Relaxed structures: amorphous SiO2/HfO2 with an oxide layer of 75% Al and 25% Bi

Each slab has the added oxide between SiO2 below and HfO2 above. Learned potentials melted, quenched and relaxed it. DFT then relaxed only its middle, for up to 12 steps.

A slab (Al6Bi2Hf24O108Si24), relaxed in r2SCAN:
164
Lattice="10.5 0 0 0 10.5 0 0 0 29" pbc="T T F"
O 6.786 10.088 5.32
O 1.712 0.873 5.449
O 9.535 0.22 5.526
O 4.285 0.281 5.514
O 4.627 8.132 5.58
O 4.343 5.45 5.827
O 7.779 2.079 5.88
O 3.583 2.873 5.872
O 2.183 6.984 5.895
Si 5.308 9.598 5.931
Si 8.001 0.454 6.058
Si 3.167 1.306 6.081
O 9.868 6.897 6.205
Si 0.483 0.132 6.26
Si 3.774 6.914 6.291
O 8.024 4.979 6.471
O 0.832 9.074 6.534
Si 4.42 4.039 6.655
Si 0.841 7.464 6.683
Si 7.532 3.424 6.803
O 5.934 3.531 6.862
Si 8.569 6.41 7.094
O 7.524 7.674 7.336
O 5.565 9.463 7.528
O 7.997 10.326 7.587
O 0.487 0.898 7.707
O 3.092 1.121 7.686
O 3.866 6.94 7.936
Si 7.041 9.083 8.09
O 8.294 2.97 8.155
O 3.903 4.361 8.169
O 1.005 6.893 8.207
O 9.058 6.115 8.604
Si 1.804 0.98 8.652
Si 3.947 5.738 9.042
Si 10.369 6.676 9.327
O 1.999 10.083 9.419
O 1.826 2.193 9.724
Si 8.271 2.596 9.739
O 6.947 9.019 9.706
O 5.316 5.934 9.927
O 10.206 8.139 10.008
O 9.562 1.653 10.116
O 2.8 5.57 10.184
O 4.405 9.445 10.312
O 7.036 1.843 10.516
O 8.364 4.004 10.533
O 0.182 5.621 10.493
Si 2.912 9.806 10.729
Si 5.887 9.251 10.946
Si 2.147 2.091 11.319
Si 0.493 8.545 11.38
O 2.13 8.526 11.37
Si 5.56 6.27 11.512
O 2.911 0.688 11.609
Si 10.028 1.058 11.558
Si 2.906 4.996 11.704
O 0.088 10.062 11.668
O 3.038 3.37 11.751
O 5.778 7.845 11.768
O 6.208 0.014 11.894
O 0.7 2.069 12.098
Si 7.944 4.353 12.055
O 6.863 5.545 12.108
Si 0.107 5.821 12.088
Si 7.07 1.441 12.189
O 4.241 5.696 12.338
O 8.655 0.887 12.444
O 0.047 7.403 12.448
O 1.575 5.289 12.614
O 7.216 3.041 12.739
O 9.355 4.976 12.679
O 8.172 8.709 13.764
O 6.875 0.993 14.059
Al 8.334 10.426 14.11
O 2.953 8.242 14.442
O 9.872 0.493 14.722
O 9.251 3.699 15.194
Bi 0.677 4.241 15.238
O 10.339 7.441 15.153
Al 1.44 8.04 15.346
Hf 8.501 7.847 15.448
Bi 4.149 7.159 15.623
Al 0.625 0.745 15.817
Al 6.633 1.04 15.815
O 1.478 2.351 15.874
O 7.625 6.015 15.862
Al 7.86 4.219 16.031
O 2.17 6.41 16.003
O 1.509 9.706 16.003
O 7.6 9.902 15.954
O 6.961 2.708 16.377
O 5.722 0.496 17.259
O 0.572 4.51 17.472
O 5.694 4.927 17.515
O 0.49 0.846 17.628
O 3.406 8.024 17.594
O 8.574 7.988 17.631
O 6.024 7.943 17.658
O 3.066 0.938 17.806
O 8.254 4.308 17.823
O 3.069 4.36 17.797
O 0.849 7.895 17.832
O 8.188 1.046 18.031
Hf 1.937 2.656 17.997
Hf 7.2 9.665 18.029
Hf 1.908 6.129 18.073
Hf 7.08 6.233 18.073
Hf 1.893 9.678 18.076
Al 7.362 2.653 18.209
Hf 4.607 0.944 19.117
O 5.787 2.666 19.064
Hf 4.615 4.459 19.15
Hf 9.782 4.421 19.245
Hf 9.758 0.937 19.284
Hf 9.882 7.922 19.263
Hf 4.651 7.986 19.27
O 0.476 2.711 19.387
O 0.459 6.089 19.509
O 0.473 9.714 19.532
O 5.757 9.749 19.495
O 5.755 6.247 19.63
O 3.229 6.254 19.63
O 3.284 2.664 19.676
O 8.457 2.755 19.746
O 8.467 6.205 19.65
O 3.236 9.633 19.673
O 8.486 9.617 19.679
O 4.379 0.945 21.359
O 9.628 0.943 21.357
O 4.379 4.448 21.36
O 9.63 4.444 21.356
O 4.38 7.947 21.358
O 9.629 7.943 21.356
O 1.851 0.946 21.554
O 7.1 0.944 21.552
O 1.851 4.444 21.555
O 7.102 4.444 21.553
O 1.851 7.946 21.553
O 7.1 7.944 21.552
Hf 2.963 2.695 21.843
Hf 8.213 2.694 21.838
Hf 2.964 6.197 21.843
Hf 8.214 6.194 21.839
Hf 2.965 9.696 21.841
Hf 8.213 9.695 21.839
Hf 0.378 0.943 22.943
Hf 5.628 0.943 22.943
Hf 0.376 4.444 22.942
Hf 5.628 4.444 22.944
Hf 0.376 7.943 22.942
Hf 5.627 7.943 22.942
O 4.33 2.697 23.317
O 9.579 2.697 23.314
O 4.33 6.201 23.318
O 9.58 6.196 23.315
O 4.33 9.697 23.317
O 9.58 9.695 23.314
O 1.522 2.693 23.366
O 6.772 2.694 23.365
O 1.521 6.194 23.364
O 6.772 6.193 23.364
O 1.522 9.694 23.366
O 6.773 9.693 23.362

A slab (Al6Bi2Hf24O108Si24), relaxed in r2SCAN:
164
Lattice="10.5 0 0 0 10.5 0 0 0 29" pbc="T T F"
O 10.209 9.089 5.484
O 5.078 9.391 5.549
O 7.659 10.104 5.474
O 9.969 1.146 5.572
O 5.818 1.536 5.589
O 4.571 6.675 5.665
O 2.568 8.235 5.684
O 1.618 2.688 5.835
O 4.926 4.071 6.036
Si 9.177 10.267 6.005
Si 6.171 0 6.05
O 2.42 5.132 6.076
Si 4.148 8.184 6.138
O 7.561 3.459 6.224
Si 1.2 8.951 6.198
O 1.77 10.483 6.21
Si 0.911 1.338 6.34
Si 6.017 2.934 6.428
Si 4.015 5.354 6.453
Si 1.333 4.062 6.669
O 10.188 4.301 6.676
Si 8.727 3.839 7.313
O 0.701 8.116 7.502
O 9.097 10.41 7.644
O 6.209 0.022 7.68
O 4.386 8.223 7.761
O 0.667 1.459 7.94
O 5.759 2.565 7.999
O 4.184 5.686 8.062
O 1.819 3.884 8.191
O 8.077 5.046 8.174
O 8.884 2.545 8.286
Si 9.695 1.157 8.53
Si 5.887 1.155 8.79
Si 4.749 7.035 8.822
O 4.224 0.817 8.97
O 6.361 6.863 9.031
Si 0.97 7.788 9.037
O 1.783 6.356 9.079
Si 1.561 4.811 9.518
Si 7.255 5.598 9.469
O 1.976 8.851 9.752
O 10.162 7.604 9.924
O 9.781 0.704 10.056
O 0.064 4.946 10.207
O 4.087 7.333 10.24
O 6.093 1.036 10.409
O 6.387 4.55 10.382
Si 4.414 0.706 10.555
O 8.248 6.142 10.605
O 2.471 4.142 10.683
Si 9.811 6.273 10.778
Si 3.136 8.498 10.849
O 4.085 9.767 11.181
O 3.533 1.774 11.352
O 0.878 2.2 11.517
Si 10.259 0.99 11.587
Si 2.35 2.828 11.633
Si 6.303 4.758 12.006
O 2.487 7.973 12.222
O 0.443 10.236 12.341
O 8.951 1.411 12.412
O 5.773 6.262 12.389
O 10.104 6.565 12.355
O 5.206 3.682 12.523
O 7.657 4.548 12.847
O 2.681 3.243 13.188
O 7.827 7.736 13.289
Si 6.314 7.194 13.619
Si 9.306 7.199 13.592
Si 4.216 3.327 13.735
O 5.306 8.423 13.849
Al 0.633 9.941 14.03
Al 8.811 1.44 14.103
Bi 3.267 7.913 14.138
O 10.208 8.339 14.393
Al 8.088 4.566 14.506
O 4.753 2.114 14.631
O 9.183 3.148 14.632
O 4.141 4.671 14.736
O 2.22 9.641 14.724
O 9.197 6.069 14.829
O 10.364 0.847 14.877
O 6.462 6.195 14.931
O 7.498 0.864 15.101
Al 6.226 1.951 15.538
O 6.804 3.689 15.538
Al 2.69 5.018 15.747
O 1.64 6.427 15.908
O 1.86 3.508 15.976
Al 5.586 5.088 15.976
Hf 0.012 2.627 16.066
Hf 10.193 7.325 16.345
O 9.649 4.21 17.123
O 3.981 5.318 17.052
O 9.252 8.971 17.085
O 6.45 1.715 17.368
O 9.031 1.699 17.4
O 3.834 8.362 17.378
O 6.465 8.93 17.425
Bi 2.703 10.266 17.369
O 3.83 1.745 17.466
O 1.133 8.362 17.486
O 1.073 1.717 17.612
O 6.5 5.001 17.556
Hf 7.78 10.329 17.617
Hf 7.793 3.391 17.882
Hf 2.525 3.18 18.046
Hf 2.54 6.902 17.997
O 1.664 5.039 18.067
O 9.642 6.675 18.193
Hf 5.287 8.575 18.97
Hf 5.144 1.581 19.066
Hf 10.438 5.006 19.067
Hf 10.358 8.691 19.081
O 4.048 10.303 19.123
Hf 10.264 1.533 19.175
Hf 5.261 5.228 19.16
O 9.097 10.318 19.241
O 4.049 3.476 19.305
O 9.159 3.379 19.423
O 3.982 6.79 19.359
O 6.558 3.297 19.53
O 1.139 10.29 19.461
O 6.548 10.48 19.466
O 1.207 3.179 19.617
O 6.48 6.871 19.604
O 1.19 6.971 19.622
O 0.074 1.597 21.212
O 5.325 1.599 21.216
O 0.08 5.1 21.215
O 5.328 5.098 21.215
O 0.077 8.602 21.215
O 5.328 8.601 21.216
O 2.603 1.599 21.414
O 7.853 1.598 21.412
O 2.607 5.097 21.413
O 7.856 5.098 21.41
O 2.606 8.599 21.413
O 7.854 8.599 21.419
Hf 1.492 3.348 21.699
Hf 6.742 3.348 21.698
Hf 1.494 6.848 21.698
Hf 6.743 6.848 21.7
Hf 1.492 10.348 21.698
Hf 6.742 10.348 21.701
Hf 4.078 1.598 22.803
Hf 9.329 1.597 22.799
Hf 4.08 5.097 22.802
Hf 9.329 5.097 22.8
Hf 4.08 8.598 22.802
Hf 9.332 8.597 22.803
O 0.125 3.348 23.17
O 2.933 3.349 23.227
O 5.375 3.347 23.172
O 8.184 3.348 23.223
O 0.127 6.85 23.171
O 2.936 6.849 23.224
O 5.376 6.846 23.173
O 8.185 6.846 23.226
O 0.128 10.349 23.172
O 2.934 10.349 23.225
O 5.376 10.35 23.174
O 8.186 10.35 23.227

A slab (Al6Bi2Hf24O108Si24), relaxed in r2SCAN:
164
Lattice="10.5 0 0 0 10.5 0 0 0 29" pbc="T T F"
O 7.376 3.233 5.072
O 6.539 0.26 5.481
Si 7.037 1.801 5.857
O 9.09 5.178 5.973
O 6.461 5.6 6.027
Si 7.638 4.477 6.113
O 8.537 1.467 6.385
O 10.352 9.984 6.442
O 4.227 7.091 6.486
O 6.605 8.215 6.545
O 5.668 2.308 6.597
O 0.634 2.072 6.666
O 10.481 7.232 6.701
Si 6.073 9.755 6.697
O 4.453 9.65 6.834
Si 5.798 6.813 6.856
Si 9.944 0.983 6.972
O 2.06 8.692 6.967
O 3.15 3.108 7.062
O 0.946 4.693 7.074
Si 10.15 5.696 7.098
Si 0.469 8.68 7.218
Si 3.575 8.362 7.304
Si 1.544 3.213 7.403
O 7.687 3.846 7.611
Si 4.573 2.698 7.723
O 6.627 10.364 8.113
O 5.784 6.479 8.463
O 9.738 0.863 8.572
O 5.279 3.87 8.638
O 9.519 5.755 8.591
O 4.537 1.378 8.679
O 0.088 8.867 8.8
O 3.736 7.984 8.893
O 1.504 2.949 8.991
Si 6.876 3.673 8.996
Si 5.978 0.838 9.245
O 6.962 2.127 9.497
Si 10.349 10.275 9.602
Si 4.852 7.088 9.693
Si 8.869 5.643 10.045
O 1.262 0.446 10.079
O 7.502 4.698 10.055
Si 1.359 2.06 10.323
O 8.444 7.138 10.439
O 5.893 0.062 10.656
O 5.928 7.779 10.691
O 3.993 6.2 10.77
O 9.254 10.149 10.772
O 10.469 2.431 11.057
O 9.868 4.975 11.1
O 2.692 2.474 11.159
Si 7.282 7.447 11.529
Si 9.925 3.634 12.009
Si 5.957 0.449 12.228
O 5.137 1.872 12.349
Si 3.512 6.672 12.313
O 7.669 8.777 12.332
Si 8.689 10.014 12.266
O 3.294 8.294 12.357
Si 3.487 1.995 12.471
O 8.465 3.265 12.629
O 7.288 6.224 12.573
O 2.975 0.484 12.722
O 7.532 0.716 12.724
O 2.188 5.879 12.716
Bi 5.949 4.682 12.861
O 0.448 3.768 13.209
O 5.231 9.876 13.185
Si 3.61 9.574 13.296
O 9.853 9.916 13.325
O 4.673 6.238 13.368
O 3.365 3.253 13.536
Al 1.919 4.492 13.675
Hf 8.118 2.458 14.424
O 9.823 1.557 14.821
O 6.631 3.761 14.835
O 3.031 9.436 14.775
O 1.908 1.796 14.954
O 1.798 4.213 15.417
Bi 9.426 9.969 15.413
Al 3.261 2.953 15.467
O 9.295 3.989 15.479
Al 2.396 0.265 15.674
O 7.638 0.919 15.873
Hf 0.493 2.78 15.986
O 4.334 4.098 16.126
O 3.852 1.264 16.223
O 0.775 0.049 16.414
Al 6.001 4.042 16.534
Si 9.179 5.211 16.568
O 10.212 6.436 16.647
O 7.576 5.372 16.829
O 6.223 2.535 17.589
O 1.682 2.5 17.683
O 9.481 2.065 17.754
O 2.997 7.793 17.787
Hf 7.626 0.976 17.924
O 9.786 4.551 17.974
Hf 4.194 0.848 18.132
O 9.247 10.059 18.086
O 5.907 10.295 18.086
O 5.656 4.904 18.155
O 2.434 10.408 18.198
O 2.167 5.23 18.26
Al 0.506 5.968 18.338
Hf 0.535 0.75 18.415
O 5.891 7.301 18.362
Al 7.147 6.026 18.5
Hf 4.004 6.252 18.5
O 8.423 7.115 18.962
O 0.623 7.528 19.207
O 4.033 2.371 19.355
Hf 2.381 8.686 19.434
Hf 5.849 3.433 19.542
Hf 2.195 3.586 19.469
Hf 9.367 3.325 19.57
Hf 9.358 8.651 19.573
Hf 5.734 8.845 19.594
O 7.603 2.175 19.659
O 0.542 2.216 19.891
O 7.506 4.785 19.891
O 4.016 4.739 20.047
O 0.48 4.796 20.038
O 7.544 9.727 20.04
O 0.587 9.952 20.006
O 4.125 10.06 19.971
O 3.977 7.486 20.068
O 2.301 3.563 21.673
O 5.795 3.564 21.672
O 9.298 3.569 21.667
O 2.296 8.815 21.67
O 5.804 8.816 21.668
O 9.294 8.817 21.67
O 2.297 0.839 21.87
O 5.8 0.84 21.863
O 9.298 0.845 21.854
O 2.3 6.089 21.865
O 5.798 6.091 21.861
O 9.297 6.092 21.863
Hf 0.548 4.978 22.153
Hf 4.049 4.974 22.157
Hf 7.547 4.976 22.152
Hf 0.545 10.227 22.154
Hf 4.047 10.227 22.153
Hf 7.55 10.224 22.152
Hf 9.298 2.311 23.249
Hf 2.298 2.312 23.257
Hf 5.8 2.309 23.255
Hf 2.298 7.561 23.253
Hf 5.799 7.561 23.253
Hf 9.297 7.561 23.254
O 0.546 3.604 23.624
O 4.047 3.602 23.631
O 7.546 3.601 23.623
O 0.543 8.854 23.625
O 4.048 8.854 23.622
O 7.547 8.853 23.628
O 0.543 1.163 23.68
O 4.05 1.161 23.68
O 7.552 1.16 23.677
O 0.548 6.412 23.679
O 4.05 6.413 23.681
O 7.546 6.41 23.68

A slab (Al6Bi2Hf24O108Si24), relaxed in r2SCAN:
164
Lattice="10.5 0 0 0 10.5 0 0 0 29" pbc="T T F"
O 6.931 1.698 5.336
O 6.355 4.455 5.565
O 7.755 9.486 5.56
O 8.863 3.273 5.685
O 6.727 7.056 5.835
O 9.401 7.14 5.923
Si 7.271 3.165 5.98
Si 6.895 0.259 6.137
O 5.298 10.439 6.14
O 0.881 2.665 6.173
O 4.234 6.1 6.25
Si 8.002 7.991 6.222
Si 5.842 5.8 6.381
O 1.516 6.285 6.389
O 3.029 1.208 6.758
Si 10.006 3.238 6.822
O 3.01 3.944 6.78
Si 10.464 6.344 6.929
Si 2.876 5.554 6.974
Si 2.219 2.569 7.092
Si 4.367 0.51 7.343
O 10.113 4.796 7.268
O 7.133 3.147 7.593
O 7.339 0.576 7.696
O 8.03 8.326 7.806
O 6.109 5.636 7.968
O 9.803 2.257 8.14
O 5.075 1.674 8.246
O 4.183 9.731 8.305
O 10.271 7.116 8.353
Si 6.678 1.872 8.463
O 2.779 5.827 8.573
O 1.797 2.549 8.672
Si 8.895 7.682 9.011
Si 0.409 2.244 9.398
Si 6.342 6.428 9.406
O 5.629 7.946 9.507
O 7.956 6.489 9.582
Si 4.191 8.801 9.623
O 7.097 1.927 9.99
O 0.853 0.863 10.172
Si 2.691 6.088 10.155
O 3.322 7.57 10.203
O 8.868 8.794 10.183
O 0.081 3.426 10.466
O 3.379 9.978 10.519
O 5.894 5.479 10.63
O 0.982 8.884 10.612
O 1.178 6.243 10.786
Si 1.802 10.252 10.863
O 3.457 5.013 11.089
Si 6.332 1.831 11.425
O 5.209 3.003 11.417
Si 4.954 4.6 11.611
Si 0.818 7.606 11.592
O 5.746 0.37 11.707
Si 8.625 8.751 11.798
Si 0.113 3.422 12.099
O 9.836 7.707 12.262
O 7.139 8.4 12.335
O 10.166 1.916 12.426
O 8.88 10.245 12.377
O 7.519 2.118 12.502
O 1.959 10.416 12.517
O 2.01 7.754 12.713
O 1.566 3.559 12.798
O 9.594 4.445 12.88
Al 5.976 9.615 12.874
Si 8.826 1.25 12.968
O 5.23 4.878 13.19
Si 2.658 9.149 13.239
O 4.283 9.059 13.369
O 6.574 10.341 14.402
O 8.885 1.344 14.559
O 4.897 2.313 14.636
Bi 2.022 2.918 14.744
Al 5.466 4.003 14.678
Hf 9.087 4.697 14.742
O 2.166 9.028 14.834
O 8.949 6.552 15.063
O 9.665 9.414 15.245
O 1.291 1.078 15.253
Al 8.132 0.032 15.439
O 7.21 4.002 15.41
Bi 3.791 7.706 15.542
Al 0.804 9.979 15.6
O 0.235 4.023 15.698
Hf 5.446 0.857 15.757
O 4.375 4.638 15.927
Al 8.888 7.991 15.993
O 4.427 9.614 16.348
O 7.546 9.093 16.446
O 7.244 1.307 16.543
O 0.837 9.368 17.252
Hf 7.537 3.298 17.362
O 5.008 2.072 17.476
O 2.986 7.681 17.52
O 9.475 2.32 17.645
O 2.151 5.133 17.569
O 2.175 2.627 17.703
Hf 3.941 3.982 17.727
O 8.971 4.766 17.654
O 9.04 7.565 17.72
Hf 0.433 3.958 17.814
O 5.914 7.519 17.944
O 5.991 4.406 18.113
Al 7.512 8.751 18.223
Hf 4.468 8.951 18.328
Si 0.095 9.311 18.65
O 9.018 9.901 18.696
O 6.229 10.031 18.726
Hf 2.289 6.506 19.106
O 3.729 0.153 19.152
Hf 5.534 1.328 19.282
Hf 9.353 1.343 19.314
Hf 2.243 1.493 19.333
O 0.456 5.426 19.326
O 3.961 5.364 19.313
Hf 9.114 6.291 19.296
O 0.668 0.163 19.439
O 7.43 2.205 19.433
Hf 5.915 6.1 19.399
O 0.47 8.035 19.618
O 0.446 2.693 19.746
O 3.946 2.663 19.793
O 7.548 7.816 19.805
O 7.595 5.208 19.892
O 3.862 7.869 19.868
O 2.213 1.487 21.43
O 5.716 1.487 21.429
O 9.211 1.481 21.427
O 2.208 6.736 21.427
O 5.714 6.738 21.425
O 9.217 6.731 21.425
O 2.214 4.012 21.618
O 5.713 4.013 21.616
O 9.213 4.007 21.621
O 2.214 9.262 21.619
O 5.713 9.264 21.616
O 9.215 9.258 21.618
Hf 0.464 2.893 21.91
Hf 3.963 2.896 21.91
Hf 7.462 2.894 21.912
Hf 0.463 8.142 21.911
Hf 3.962 8.148 21.908
Hf 7.463 8.145 21.906
Hf 2.214 0.229 23.011
Hf 5.714 0.23 23.01
Hf 9.213 0.227 23.01
Hf 2.213 5.48 23.009
Hf 5.714 5.481 23.006
Hf 9.214 5.479 23.01
O 0.461 1.519 23.382
O 3.964 1.521 23.381
O 7.464 1.521 23.386
O 0.465 4.328 23.436
O 3.964 4.331 23.436
O 7.46 4.331 23.436
O 0.461 6.769 23.386
O 3.962 6.771 23.377
O 7.463 6.772 23.378
O 0.464 9.578 23.438
O 3.965 9.579 23.437
O 7.462 9.579 23.433

A slab (Al6Bi2Hf24O108Si24), relaxed in r2SCAN:
164
Lattice="10.5 0 0 0 10.5 0 0 0 29" pbc="T T F"
O 0.493 5.216 5.247
O 2.573 7.153 5.434
O 10.473 7.84 5.689
O 10.097 2.412 5.85
Si 1.056 6.641 5.872
O 5.292 7.533 5.954
O 3.752 9.564 5.987
O 7.954 8.522 6.1
Si 0.107 3.94 6.239
O 7.368 5.939 6.314
Si 3.743 7.962 6.287
O 5.491 1.182 6.453
Si 6.806 7.455 6.57
Si 9.496 8.738 6.642
O 10.063 10.273 6.577
O 2.925 1.389 6.726
Si 4.159 0.345 6.879
O 1.523 3.655 6.943
O 8.011 1.134 6.987
Si 9.605 1.288 6.958
O 6.892 3.44 7.107
O 9.396 4.462 7.176
Si 7.82 4.749 7.34
Si 6.64 1.864 7.384
O 1.114 6.364 7.464
Si 2.595 2.684 7.616
O 3.906 3.559 7.935
O 3.295 7.754 7.851
O 6.683 7.696 8.182
O 9.544 8.254 8.203
O 5.128 5.672 8.403
O 4.412 10.347 8.415
O 10.08 1.79 8.452
Si 2.109 6.927 8.596
O 6.284 1.548 8.95
O 7.615 5.301 8.858
O 2.072 2.208 9.052
Si 4.027 4.717 9.056
Si 6.416 6.373 9.066
O 2.708 5.635 9.335
Si 0.583 2.338 9.628
O 1.281 7.936 9.578
Si 5.272 0.477 9.68
Si 10.145 7.968 9.669
O 0.466 3.892 10.174
O 9.789 6.464 10.195
O 4.391 4.146 10.49
O 9.511 9.17 10.576
O 6.052 9.793 10.561
O 6.199 6.095 10.662
O 0.615 1.188 10.766
O 4.346 1.168 10.82
O 8.625 4.118 10.929
Si 9.923 4.98 10.866
O 8.466 1.264 11.352
Si 5.624 4.656 11.393
Si 9.069 10.318 11.647
O 6.365 3.308 11.774
Al 8.011 2.876 11.939
Si 6.21 9.461 12.158
Si 1.035 0.909 12.304
Si 4.028 1.039 12.423
O 2.531 0.307 12.495
O 10.287 5.421 12.481
O 5.844 7.97 12.621
O 7.831 9.614 12.56
O 10.315 10.378 12.744
O 5.167 5.381 12.767
O 5.257 0.017 12.997
O 0.84 2.292 13.074
O 7.753 6.105 13.181
O 3.984 2.35 13.314
Si 6.17 6.525 13.324
Si 9.321 6.347 13.546
O 8.557 3.381 13.575
O 9.516 7.906 13.786
Hf 0.071 3.591 14.273
Al 8.644 9.41 14.393
O 8.184 0.684 14.8
O 9.971 5.563 14.878
O 5.791 6.472 14.869
O 6.989 9.03 15.102
O 6.305 2.558 15.206
Al 7.779 3.493 15.19
Bi 4.163 3.081 15.339
O 1.605 3.453 15.537
Bi 1.874 7.465 15.484
Hf 6.289 0.522 15.659
O 3.772 8.298 15.728
O 9.405 2.892 15.823
O 9.783 9.662 15.758
O 4.174 1.009 15.907
Hf 5.718 7.91 16.169
O 7.775 4.898 16.288
Hf 9.322 0.975 16.611
O 1.499 9.004 16.922
Hf 9.666 5.454 17.008
O 5.494 9.748 17.119
O 1.519 6.321 17.182
O 7.386 0.942 17.29
O 0.738 1.375 17.302
Al 1.565 2.969 17.277
O 9.502 7.335 17.325
Al 10.217 8.86 17.26
Hf 3.455 9.933 17.258
O 5.603 4.054 17.711
O 6.325 6.886 17.729
O 0.27 3.984 17.852
O 3.097 3.222 18.035
Al 6.899 5.173 18.013
O 9.615 10.138 18.292
O 3.722 8.226 18.477
O 2.768 0.403 18.724
O 8.543 4.96 18.673
Hf 1.952 6.971 19.121
Hf 0.87 0.36 19.243
Hf 7.175 0.612 19.323
O 8.724 1.937 19.307
Hf 4.482 3.938 19.283
O 3.637 5.848 19.403
Hf 5.256 7.385 19.453
Hf 9.783 3.584 19.55
O 5.97 2.022 19.791
O 6.12 5.5 19.814
O 1.144 8.857 19.764
O 6.344 9.151 19.814
O 0.866 2.233 19.917
O 0.831 5.578 19.884
O 4.843 0.332 21.509
O 10.094 0.329 21.505
O 4.844 3.835 21.511
O 10.095 3.83 21.501
O 4.843 7.332 21.512
O 10.092 7.329 21.502
O 2.123 0.328 21.708
O 7.373 0.328 21.695
O 2.125 3.827 21.705
O 7.374 3.828 21.696
O 2.124 7.33 21.707
O 7.37 7.326 21.703
Hf 1.011 2.078 21.99
Hf 6.259 2.077 21.986
Hf 1.011 5.578 21.987
Hf 6.256 5.576 21.994
Hf 1.01 9.077 21.99
Hf 6.258 9.078 21.989
Hf 3.598 0.328 23.096
Hf 8.844 0.326 23.087
Hf 3.596 3.828 23.098
Hf 8.847 3.825 23.086
Hf 3.596 7.328 23.098
Hf 8.847 7.324 23.088
O 2.451 2.078 23.522
O 4.894 2.081 23.463
O 7.7 2.075 23.51
O 10.142 2.08 23.461
O 2.45 5.579 23.517
O 4.893 5.579 23.473
O 7.701 5.574 23.516
O 10.142 5.575 23.458
O 2.452 9.079 23.521
O 4.895 9.081 23.467
O 7.702 9.079 23.511
O 10.143 9.074 23.461

A slab (Al6Bi2Hf24O108Si24), relaxed in r2SCAN:
164
Lattice="10.5 0 0 0 10.5 0 0 0 29" pbc="T T F"
O 1.396 0.926 5.358
O 4.021 1.155 5.4
O 2.792 8.955 5.405
O 6.609 2.054 5.554
O 0.823 3.657 5.664
Si 2.76 0.124 5.819
O 9.337 1.757 5.806
O 4.731 3.863 5.928
O 4.261 6.503 5.855
Si 0.438 2.083 6.048
Si 5.057 2.26 6.086
Si 2.963 7.455 6.236
O 1.676 6.366 6.253
O 9.622 5.495 6.465
Si 7.914 2.068 6.559
Si 0.707 5.04 6.602
Si 5.08 5.308 6.654
O 6.716 5.609 6.666
Si 8.201 5.135 7.235
O 8.079 3.522 7.263
O 2.84 0.066 7.438
O 0.707 1.94 7.63
O 7.493 1.018 7.749
O 5.08 1.998 7.699
O 3.342 8.028 7.713
O 5.368 9.921 8.012
O 1.086 4.467 8.114
O 4.499 5.243 8.183
Si 3.788 9.513 8.206
Si 6.01 0.874 8.428
O 8.447 5.785 8.692
Si 0.792 3.009 8.833
O 9.81 2.937 9.504
O 9.157 8.114 9.645
Si 4.22 5.725 9.705
O 3.659 9.61 9.818
O 5.988 1.015 10.011
Si 9.096 6.514 9.984
O 4.649 7.24 10.039
O 9.375 0.322 10.107
O 1.796 2.596 10.055
O 2.674 5.624 10.205
O 0.065 5.874 10.239
O 5.23 4.766 10.513
Si 9.365 1.863 10.623
Si 9.533 9.303 10.688
Si 4.301 8.567 10.893
O 7.916 2.359 11.132
O 0.587 9.042 11.065
Si 1.369 5.644 11.174
Si 6.469 1.664 11.395
O 8.27 6.391 11.386
O 5.721 8.866 11.622
Si 1.433 2.668 11.671
O 10.421 2.023 11.865
O 8.452 9.2 11.91
O 5.401 2.675 12.005
O 1.339 4.252 12.006
Si 5.39 4.298 12.037
O 3.143 8.503 12.005
Si 1.539 8.428 12.248
O 1.31 6.802 12.307
O 6.721 0.554 12.512
Si 6.945 9.457 12.486
O 6.848 4.656 12.646
O 2.424 1.903 12.663
O 4.219 4.891 12.917
Si 8.069 5.718 12.855
O 9.345 4.883 13.37
O 1.087 9.173 13.541
O 6.976 8.987 14.028
Bi 8.462 2.917 14.123
O 7.632 6.61 14.133
Si 2.733 1.674 14.284
O 3.856 0.571 14.552
Al 3.923 4.683 14.597
O 3.145 3.131 14.908
O 8.14 0.882 15.041
O 1.337 1.113 14.988
O 2.712 5.789 15.217
Al 0.95 9.336 15.238
Al 8.14 9.644 15.171
Bi 0.583 5.497 15.304
O 5.369 5.336 15.455
O 9.897 3.106 15.591
Hf 6.437 7.109 15.635
O 0.926 7.535 15.716
O 9.785 9.529 15.786
O 6.805 3.087 15.923
O 4.698 8.191 16.023
Al 4.142 10.083 15.984
O 2.486 9.354 16.115
O 5.864 0.113 16.202
Al 6.997 1.398 16.248
Al 0.463 1.898 16.274
Hf 2.807 7.402 16.579
O 7.537 8.704 16.585
Hf 5.891 4.308 17.332
O 7.059 6.095 17.349
O 1.413 2.764 17.459
O 1.173 5.548 17.532
O 0.081 0.735 17.552
O 4.096 5.588 17.734
O 7.732 0.773 17.785
Hf 9.342 9.641 17.914
O 4.187 10.477 17.861
O 4.368 2.976 17.969
Hf 6.146 9.749 18.121
Hf 2.636 4.088 18.236
O 0.024 8.232 18.432
O 2.607 7.696 18.558
O 6.976 3.369 18.67
O 5.539 8.031 18.915
O 7.874 8.746 19.067
Hf 0.694 6.63 19.226
Hf 3.973 1.35 19.311
Hf 0.726 1.65 19.314
Hf 7.516 6.806 19.287
Hf 4.167 6.75 19.416
Hf 8.021 1.962 19.478
O 9.695 2.915 19.479
O 2.457 2.82 19.741
O 9.333 5.936 19.687
O 2.331 0.307 19.843
O 9.493 0.303 19.794
O 5.901 0.52 19.769
O 5.904 5.614 19.84
O 2.418 5.48 19.853
O 0.653 1.515 21.473
O 4.163 1.515 21.475
O 7.652 1.515 21.476
O 0.657 6.766 21.473
O 4.161 6.764 21.474
O 7.655 6.765 21.474
O 0.657 4.235 21.662
O 4.159 4.234 21.664
O 7.661 4.235 21.666
O 0.653 9.486 21.676
O 4.157 9.485 21.673
O 7.651 9.484 21.674
Hf 2.405 0.097 21.957
Hf 5.905 0.102 21.962
Hf 9.402 0.098 21.959
Hf 2.409 5.349 21.951
Hf 9.409 5.35 21.952
Hf 5.91 5.352 21.951
Hf 0.655 2.762 23.056
Hf 4.157 2.763 23.058
Hf 7.657 2.764 23.059
Hf 0.654 8.009 23.062
Hf 4.155 8.01 23.062
Hf 7.652 8.009 23.063
O 2.405 1.463 23.429
O 5.906 1.467 23.438
O 9.402 1.464 23.432
O 2.405 6.71 23.428
O 5.906 6.712 23.433
O 9.405 6.712 23.43
O 2.406 3.905 23.475
O 5.908 3.909 23.477
O 9.41 3.908 23.482
O 2.405 9.153 23.485
O 5.902 9.156 23.491
O 9.401 9.153 23.486
